Relaxed structures: Cmcm SrSn(010) on P3221 SiO2(01-11)

3 cells of SrSn(010) on 2 of SiO2(01-11), with [100] along [2-1-10]; the film is strained by +1.4% and −3.9% in the plane and +0.7% along its normal. The learned potential PET-MAD placed the film on the substrate, for up to three pairs of terminations. DFT then relaxed up to 6 Å on each side of the interface, with the rest of the substrate held and the rest of the film rigid, and the same atoms of each slab alone.

The interface (72 O, 36 Si, 12 Sn and 12 Sr atoms), relaxed in r2SCAN+rVV10:
132
Lattice="4.874 0 0 0 13.6808 0 0 0 43.2" pbc="T T F"
O 3.545 5.478 6.702
O 1.108 12.318 6.702
O 1.809 3.472 7.501
O 4.245 10.313 7.501
Si 2.731 4.816 7.816
Si 0.294 11.656 7.816
O 4.761 1.616 7.966
O 2.324 8.456 7.966
Si 1.31 2.265 8.386
Si 3.747 9.106 8.386
O 2.303 0.99 8.514
O 4.74 7.83 8.514
O 1.646 5.864 8.605
O 4.083 12.705 8.605
Si 3.807 0.562 8.671
Si 1.37 7.403 8.671
O 3.58 4.306 9.174
O 1.143 11.146 9.174
O 1.1 2.708 9.947
O 3.537 9.549 9.947
O 4.152 0.84 10.617
O 1.715 7.68 10.617
Si 3.594 4.703 10.705
Si 1.157 11.543 10.705
O 4.586 5.973 10.989
O 2.149 12.813 10.989
Si 0.173 2.236 11.139
Si 2.61 9.077 11.139
O 2.179 5.136 11.34
O 4.616 11.976 11.34
O 4.017 3.386 11.568
Si 1.16 6.329 11.559
O 1.58 10.226 11.568
Si 3.597 13.17 11.559
O 1.107 1.922 12.395
O 3.544 8.762 12.395
O 1.107 6.646 13.135
O 3.544 13.487 13.135
Si 1.132 2.183 13.99
Si 3.569 9.024 13.99
O 4.112 5.115 14.138
O 1.675 11.955 14.138
O 2.092 3.444 14.31
O 4.529 10.285 14.31
Si 0.173 6.402 14.425
Si 2.61 13.242 14.425
O 4.529 2.519 14.54
O 2.092 9.36 14.54
O 1.675 0.849 14.713
O 4.112 7.689 14.713
Si 3.569 3.78 14.861
Si 1.132 10.621 14.861
O 1.107 6.158 15.716
O 3.544 12.998 15.716
O 3.544 4.042 16.456
O 1.107 10.882 16.456
Si 1.132 6.419 17.311
Si 3.569 13.259 17.311
O 1.675 2.51 17.46
O 4.112 9.351 17.46
O 4.529 0.84 17.632
O 2.092 7.68 17.632
Si 2.61 3.797 17.747
Si 0.173 10.638 17.747
O 4.529 6.755 17.862
O 2.092 13.595 17.862
O 1.675 5.085 18.034
O 4.112 11.925 18.034
Si 1.132 1.176 18.183
Si 3.569 8.016 18.183
O 3.544 3.553 19.038
O 1.107 10.393 19.038
O 1.107 1.437 19.778
O 3.544 8.277 19.778
Si 3.542 3.842 20.632
Si 1.141 10.682 20.636
O 1.647 6.768 20.763
O 4.129 13.619 20.812
O 4.493 5.119 20.891
O 2.106 11.943 20.941
Si 0.18 1.238 21.084
Si 2.593 8.041 21.069
O 2.056 4.176 21.157
O 4.538 11.023 21.18
O 4.106 2.517 21.347
O 1.686 9.347 21.351
Si 1.085 5.434 21.483
Si 3.576 12.28 21.52
O 1.154 1.053 22.357
O 3.486 7.777 22.384
O 0.995 5.684 23.066
O 3.545 12.539 23.111
Si 1.043 1.235 23.962
O 3.954 4.14 24.044
Si 3.578 8.083 23.968
O 4.58 9.323 24.214
O 1.688 11.008 24.174
O 4.4 1.538 24.417
Si 0.099 5.359 24.384
Si 2.666 12.304 24.444
O 1.954 2.454 24.53
O 2.115 8.389 24.631
O 1.54 13.519 24.638
O 4.15 6.769 24.736
Si 3.515 2.844 25.021
Si 1.121 9.703 24.986
O 1.006 5.15 25.67
O 3.424 12.182 25.823
Sr 0.704 12.345 26.833
Sr 1.004 7.195 26.875
Sr 1.026 3.236 27.064
Sn 3.311 9.772 28.036
Sn 3.289 0.886 28.14
Sn 3.386 5.328 28.402
Sn 3.251 12.1 29.877
Sn 3.253 7.676 30.111
Sn 3.302 3.027 30.151
Sr 0.838 0.712 30.601
Sr 0.831 9.905 30.702
Sr 0.875 5.351 30.773
Sr 3.261 3.037 33.497
Sr 3.261 7.598 33.497
Sr 3.261 12.158 33.497
Sn 0.824 0.759 34.232
Sn 0.824 5.319 34.232
Sn 0.824 9.879 34.232
Sn 0.824 3.043 36.166
Sn 0.824 7.603 36.166
Sn 0.824 12.163 36.166
Sr 3.264 0.761 36.722
Sr 3.264 5.321 36.722
Sr 3.264 9.881 36.722

The strained slab of Cmcm SrSn(010) alone (12 Sn and 12 Sr atoms), relaxed in r2SCAN+rVV10:
24
Lattice="4.874 0 0 0 13.6808 0 0 0 22.4" pbc="T T F"
Sr 0.652 3.176 6.594
Sr 0.652 7.737 6.594
Sr 0.652 12.297 6.594
Sn 3.09 0.896 7.184
Sn 3.09 5.456 7.184
Sn 3.09 10.016 7.184
Sn 3.089 3.176 9.109
Sn 3.089 7.736 9.109
Sn 3.089 12.296 9.109
Sr 0.652 0.895 9.825
Sr 0.652 5.456 9.825
Sr 0.652 10.016 9.825
Sr 3.089 3.171 12.563
Sr 3.089 7.731 12.563
Sr 3.089 12.291 12.563
Sn 0.652 0.892 13.298
Sn 0.652 5.452 13.298
Sn 0.652 10.013 13.298
Sn 0.652 3.176 15.231
Sn 0.652 7.737 15.231
Sn 0.652 12.297 15.231
Sr 3.092 0.894 15.788
Sr 3.092 5.454 15.788
Sr 3.092 10.015 15.788
